Relaxed structures: Ia-3 Lu2O3(110) on Fm-3m Rb2PtCl6(110)

2 cells of Lu2O3(110) on 2 of Rb2PtCl6(110), with [001] along [001]; the film is strained by −3.9% and −3.9% in the plane and +3.9% along its normal. The learned potential PET-MAD placed the film on the substrate, for up to three pairs of terminations. DFT then relaxed up to 6 Å on each side of the interface, with the rest of the substrate held and the rest of the film rigid, and the same atoms of each slab alone.

The strained slab of Ia-3 Lu2O3(110) alone (80 Lu and 120 O atoms), relaxed in r2SCAN+rVV10:
200
Lattice="0 9.8356 0 -13.9097 0 0 0 0 30.72" pbc="T T F"
O -10.41 3.29 6.694
O -3.455 8.208 6.694
O -7.12 3.55 6.774
O -0.165 8.467 6.774
O -3.663 1.251 6.885
Lu -5.538 2.161 6.868
O -13.812 2.827 6.868
O -10.618 6.169 6.885
Lu -12.493 7.079 6.868
O -6.857 7.745 6.868
Lu -8.768 2.074 7.071
Lu -1.796 2.156 7.137
Lu -1.813 6.992 7.071
Lu -8.751 7.074 7.137
O -10.307 0.58 7.264
O -6.979 0.841 7.339
Lu -11.959 2.04 7.297
O -3.352 5.497 7.264
O -0.024 5.758 7.339
Lu -5.004 6.957 7.297
Lu -10.314 4.574 8.387
Lu -3.359 9.492 8.387
O -1.524 0.821 8.688
O -5.174 2.949 8.739
O -1.99 3.433 8.723
O -8.479 5.738 8.689
O -12.129 7.866 8.739
O -8.944 8.351 8.723
Lu -7.023 4.192 8.828
Lu -0.02 4.238 8.788
Lu -0.069 9.11 8.828
Lu -6.975 9.156 8.788
O -12.53 0.795 9.011
O -8.861 2.979 8.982
O -11.988 3.419 8.964
O -5.575 5.713 9.011
O -1.906 7.897 8.982
O -5.033 8.337 8.964
Lu -3.738 4.562 9.126
Lu -10.693 9.48 9.126
O -6.975 0.795 10.38
O -0.02 5.713 10.38
O -3.682 0.578 10.461
Lu -1.993 2.009 10.471
O -10.637 5.495 10.461
Lu -8.948 6.927 10.471
O -10.322 1.086 10.664
Lu -12.207 2.091 10.726
Lu -5.272 2.062 10.73
O -3.367 6.004 10.664
Lu -12.227 6.98 10.73
Lu -5.252 7.009 10.726
O -0.194 3.058 10.773
O -7.149 7.976 10.773
O -6.862 3.567 10.949
O -13.817 8.485 10.949
Lu -8.545 2.137 10.988
Lu -1.59 7.055 10.987
O -3.558 3.326 11.052
O -10.513 8.244 11.052
Lu -13.761 4.535 12.313
Lu -6.806 9.453 12.313
O -12.426 0.728 12.433
O -1.667 1.199 12.45
O -5.471 5.646 12.433
O -8.622 6.117 12.45
O -11.905 3.356 12.466
O -4.95 8.274 12.466
Lu -3.525 0 12.591
Lu -3.523 4.809 12.589
Lu -10.48 4.918 12.591
Lu -10.477 9.727 12.589
O -8.528 0.73 12.747
O -5.385 1.209 12.73
O -9.062 3.359 12.718
O -1.573 5.648 12.747
O -12.34 6.127 12.73
O -2.107 8.277 12.718
Lu -7.198 4.527 12.867
Lu -0.243 9.444 12.867
O -3.509 3.335 14.146
O -10.464 8.252 14.146
Lu -12.408 2.136 14.192
O -0.203 3.57 14.233
Lu -5.453 7.054 14.192
O -7.157 8.488 14.233
O -6.85 3.067 14.411
O -13.805 7.984 14.411
O -10.64 1.08 14.533
Lu -8.743 2.072 14.471
Lu -1.789 2.074 14.468
O -3.686 5.997 14.533
Lu -8.744 6.992 14.468
Lu -1.788 6.989 14.471
O -3.374 0.575 14.705
Lu -5.081 2.009 14.747
O -10.329 5.493 14.705
Lu -12.035 6.927 14.747
O -0.073 0.81 14.791
O -7.028 5.728 14.791
Lu -3.335 4.534 16.072
Lu -10.29 9.452 16.072
O -8.427 0.783 16.223
O -12.104 2.939 16.211
O -8.958 3.414 16.195
O -1.472 5.701 16.223
O -5.149 7.857 16.211
O -2.003 8.332 16.195
Lu -0.052 4.144 16.348
Lu -7.007 9.061 16.348
Lu -7.01 4.256 16.351
Lu -0.055 9.174 16.351
O -5.585 0.79 16.475
O -1.91 2.944 16.489
O -5.061 3.417 16.506
O -12.54 5.707 16.475
O -8.865 7.861 16.489
O -12.015 8.335 16.506
Lu -10.68 4.531 16.626
Lu -3.725 9.449 16.626
O -0.031 0.818 17.905
O -6.986 5.735 17.905
O -10.624 0.573 17.997
Lu -8.925 2.005 17.953
O -3.669 5.491 17.997
Lu -1.97 6.923 17.953
O -3.374 1.072 18.169
Lu -12.219 2.071 18.23
Lu -5.266 2.076 18.229
O -10.329 5.99 18.169
Lu -12.221 6.994 18.229
Lu -5.264 6.989 18.23
O -7.161 3.076 18.293
O -0.206 7.994 18.293
Lu -1.606 2.141 18.506
O -13.815 3.569 18.462
Lu -8.561 7.059 18.506
O -6.86 8.487 18.462
O -10.501 3.328 18.553
O -3.547 8.246 18.553
O -5.462 0.704 19.947
Lu -6.806 4.56 19.857
O -12.417 5.622 19.947
Lu -13.761 9.478 19.857
O -8.607 1.191 19.961
O -4.949 3.365 19.98
O -1.652 6.109 19.961
O -11.904 8.283 19.98
Lu -10.483 0.009 20.111
Lu -10.459 4.798 20.136
Lu -3.528 4.927 20.111
Lu -3.504 9.716 20.136
O -1.573 0.755 20.304
O -12.335 1.243 20.305
O -2.099 3.359 20.256
O -8.528 5.672 20.304
O -5.38 6.161 20.305
O -9.054 8.277 20.256
Lu -0.245 4.505 20.381
Lu -7.2 9.423 20.381
Lu -5.42 2.128 21.708
O -10.445 3.298 21.711
Lu -12.375 7.045 21.708
O -3.49 8.216 21.711
O -7.141 3.554 21.752
O -0.186 8.472 21.752
Lu -8.734 2.041 22.026
O -13.811 3.078 22.015
Lu -1.779 6.959 22.026
O -6.856 7.996 22.015
O -3.682 1.032 22.064
O -10.637 5.95 22.064
O -10.334 0.493 22.244
Lu -1.824 2.079 22.157
O -3.38 5.411 22.244
Lu -8.779 6.997 22.157
O -7.003 0.809 22.306
O -0.048 5.727 22.306
Lu -12.044 1.991 22.451
Lu -5.089 6.909 22.451
Lu -10.2 4.42 23.569
Lu -3.245 9.338 23.569
O -1.474 0.675 23.661
O -5.132 2.886 23.712
O -8.429 5.593 23.661
O -12.087 7.804 23.712
Lu -7.001 4.098 23.824
Lu -0.007 4.282 23.769
Lu -0.046 9.016 23.824
Lu -6.962 9.2 23.769
O -8.781 2.831 24.01
O -1.897 3.498 23.951
Lu -3.787 4.389 24.04
O -1.826 7.749 24.01
O -8.852 8.415 23.951
Lu -10.742 9.307 24.04
O -12.444 0.689 24.072
O -12.031 3.594 24.112
O -5.489 5.607 24.072
O -5.076 8.511 24.112
